Relaxed crystal structures

Rh4Ga13 (C2/m), relaxed in r2SCAN:
{"group": "C2/m", "cell": {"a": 15.542, "b": 8.606, "c": 12.695, "beta": 108.25}, "sites": [["Rh", "4i", 0.102, 0, 0.5157], ["Rh", "4i", 0.1024, 0, 0.8776], ["Rh", "4i", 0.4059, 0, 0.5094], ["Rh", "4i", 0.4158, 0, 0.1218], ["Rh", "8j", 0.176, 0.2785, 0.2206], ["Ga", "2a", 0, 0, 0], ["Ga", "4h", 0, 0.2494, 0.5], ["Ga", "4i", 0.0244, 0, 0.6713], ["Ga", "4i", 0.163, 0, 0.1839], ["Ga", "4i", 0.2051, 0, 0.7344], ["Ga", "4i", 0.2472, 0, 0.4866], ["Ga", "4i", 0.2518, 0, 1.0205], ["Ga", "4i", 0.4078, 0, 0.7106], ["Ga", "4i", 0.4224, 0, 0.9186], ["Ga", "4i", 0.4332, 0, 0.3248], ["Ga", "8j", 0.0071, 0.2278, 0.1761], ["Ga", "8j", 0.1229, 0.2213, 0.386], ["Ga", "8j", 0.136, 0.2407, 0.014], ["Ga", "8j", 0.1747, 0.2704, 0.8241], ["Ga", "8j", 0.1827, 0.2698, 0.6147]]}

Rh4Ga13 (C2/m), relaxed in revTPSS:
{"group": "C2/m", "cell": {"a": 15.4, "b": 8.667, "c": 12.596, "beta": 108.02}, "sites": [["Rh", "4i", 0.0997, 0, 0.5149], ["Rh", "4i", 0.1, 0, 0.878], ["Rh", "4i", 0.4071, 0, 0.5079], ["Rh", "4i", 0.4149, 0, 0.1202], ["Rh", "8j", 0.1777, 0.2764, 0.2212], ["Ga", "2a", 0, 0, 0], ["Ga", "4h", 0, 0.2497, 0.5], ["Ga", "4i", 0.0243, 0, 0.6723], ["Ga", "4i", 0.167, 0, 0.2013], ["Ga", "4i", 0.2058, 0, 0.7348], ["Ga", "4i", 0.2493, 0, 0.4954], ["Ga", "4i", 0.2559, 0, 0.0016], ["Ga", "4i", 0.4005, 0, 0.707], ["Ga", "4i", 0.4223, 0, 0.9175], ["Ga", "4i", 0.4367, 0, 0.3244], ["Ga", "8j", 0.0065, 0.2332, 0.1771], ["Ga", "8j", 0.125, 0.2197, 0.388], ["Ga", "8j", 0.1335, 0.2329, 0.0159], ["Ga", "8j", 0.1756, 0.2743, 0.8273], ["Ga", "8j", 0.1821, 0.2707, 0.6131]]}

Co4In13 (C2/m), relaxed in r2SCAN:
{"group": "C2/m", "cell": {"a": 17.086, "b": 8.93, "c": 14.142, "beta": 98.04}, "sites": [["Co", "4i", 0.1114, 0, 0.5094], ["Co", "4i", 0.1167, 0, 0.8875], ["Co", "4i", 0.4353, 0, 0.5157], ["Co", "4i", 0.3862, 0, 0.1379], ["Co", "8j", 0.1339, 0.2823, 0.1916], ["In", "2a", 0, 0, 0], ["In", "4h", 0, 0.2152, 0.5], ["In", "4i", 0.0854, 0, 0.69], ["In", "4i", 0.1238, 0, 0.1758], ["In", "4i", 0.2602, 0, 0.8117], ["In", "4i", 0.2663, 0, 0.5103], ["In", "4i", 0.2498, 0, 1.0197], ["In", "4i", 0.3874, 0, 0.686], ["In", "4i", 0.4567, 0, 0.9012], ["In", "4i", 0.4358, 0, 0.3282], ["In", "8j", -0.0223, 0.2349, 0.1864], ["In", "8j", 0.1323, 0.1781, 0.3648], ["In", "8j", 0.1307, 0.2577, 0.0028], ["In", "8j", 0.2145, 0.3137, 0.7955], ["In", "8j", 0.1697, 0.2535, 0.5897]]}

Rh4Al13 (C2/m), relaxed in r2SCAN:
{"group": "C2/m", "cell": {"a": 15.567, "b": 8.378, "c": 12.698, "beta": 108.02}, "sites": [["Rh", "4i", 0.1019, 0, 0.5205], ["Rh", "4i", 0.103, 0, 0.8739], ["Rh", "4i", 0.4085, 0, 0.5165], ["Rh", "4i", 0.4179, 0, 0.1168], ["Rh", "8j", 0.1771, 0.2794, 0.2221], ["Al", "2a", 0, 0, 0], ["Al", "4h", 0, 0.2496, 0.5], ["Al", "4i", 0.0209, 0, 0.6695], ["Al", "4i", 0.1644, 0, 0.1896], ["Al", "4i", 0.2036, 0, 0.7332], ["Al", "4i", 0.2561, 0, 0.5233], ["Al", "4i", 0.2594, 0, 0.9918], ["Al", "4i", 0.411, 0, 0.7133], ["Al", "4i", 0.4213, 0, 0.9172], ["Al", "4i", 0.4312, 0, 0.3253], ["Al", "8j", 0.0085, 0.2292, 0.1739], ["Al", "8j", 0.1297, 0.2163, 0.3904], ["Al", "8j", 0.1368, 0.2269, 0.0181], ["Al", "8j", 0.1785, 0.2769, 0.8302], ["Al", "8j", 0.1842, 0.2777, 0.6132]]}

Co4Ga13 (C2/m), relaxed in r2SCAN:
{"group": "C2/m", "cell": {"a": 15.019, "b": 8.238, "c": 12.379, "beta": 107.6}, "sites": [["Co", "4i", 0.1006, 0, 0.5155], ["Co", "4i", 0.1026, 0, 0.8795], ["Co", "4i", 0.4079, 0, 0.5095], ["Co", "4i", 0.4135, 0, 0.1162], ["Co", "8j", 0.176, 0.2755, 0.2211], ["Ga", "2a", 0, 0, 0], ["Ga", "4h", 0, 0.2494, 0.5], ["Ga", "4i", 0.0269, 0, 0.6713], ["Ga", "4i", 0.1705, 0, 0.2109], ["Ga", "4i", 0.2083, 0, 0.7341], ["Ga", "4i", 0.2517, 0, 0.5032], ["Ga", "4i", 0.2578, 0, 0.9947], ["Ga", "4i", 0.3986, 0, 0.7037], ["Ga", "4i", 0.4241, 0, 0.9163], ["Ga", "4i", 0.4364, 0, 0.3243], ["Ga", "8j", 0.0063, 0.2292, 0.1746], ["Ga", "8j", 0.1253, 0.2117, 0.3856], ["Ga", "8j", 0.1351, 0.2257, 0.0212], ["Ga", "8j", 0.1786, 0.2786, 0.8295], ["Ga", "8j", 0.1836, 0.2753, 0.615]]}

Ir4Al13 (C2/m), relaxed in r2SCAN:
{"group": "C2/m", "cell": {"a": 15.543, "b": 8.487, "c": 12.703, "beta": 108.07}, "sites": [["Ir", "4i", 0.1031, 0, 0.5217], ["Ir", "4i", 0.1036, 0, 0.8743], ["Ir", "4i", 0.4081, 0, 0.5168], ["Ir", "4i", 0.4193, 0, 0.1175], ["Ir", "8j", 0.1766, 0.2762, 0.2222], ["Al", "2a", 0, 0, 0], ["Al", "4h", 0, 0.2493, 0.5], ["Al", "4i", 0.0222, 0, 0.6698], ["Al", "4i", 0.1653, 0, 0.1886], ["Al", "4i", 0.2072, 0, 0.7356], ["Al", "4i", 0.2546, 0, 0.5165], ["Al", "4i", 0.259, 0, 0.9975], ["Al", "4i", 0.4081, 0, 0.7136], ["Al", "4i", 0.4197, 0, 0.9164], ["Al", "4i", 0.4327, 0, 0.325], ["Al", "8j", 0.0071, 0.2311, 0.174], ["Al", "8j", 0.1287, 0.2201, 0.3912], ["Al", "8j", 0.138, 0.2295, 0.0176], ["Al", "8j", 0.1783, 0.2734, 0.831], ["Al", "8j", 0.1837, 0.2741, 0.6127]]}
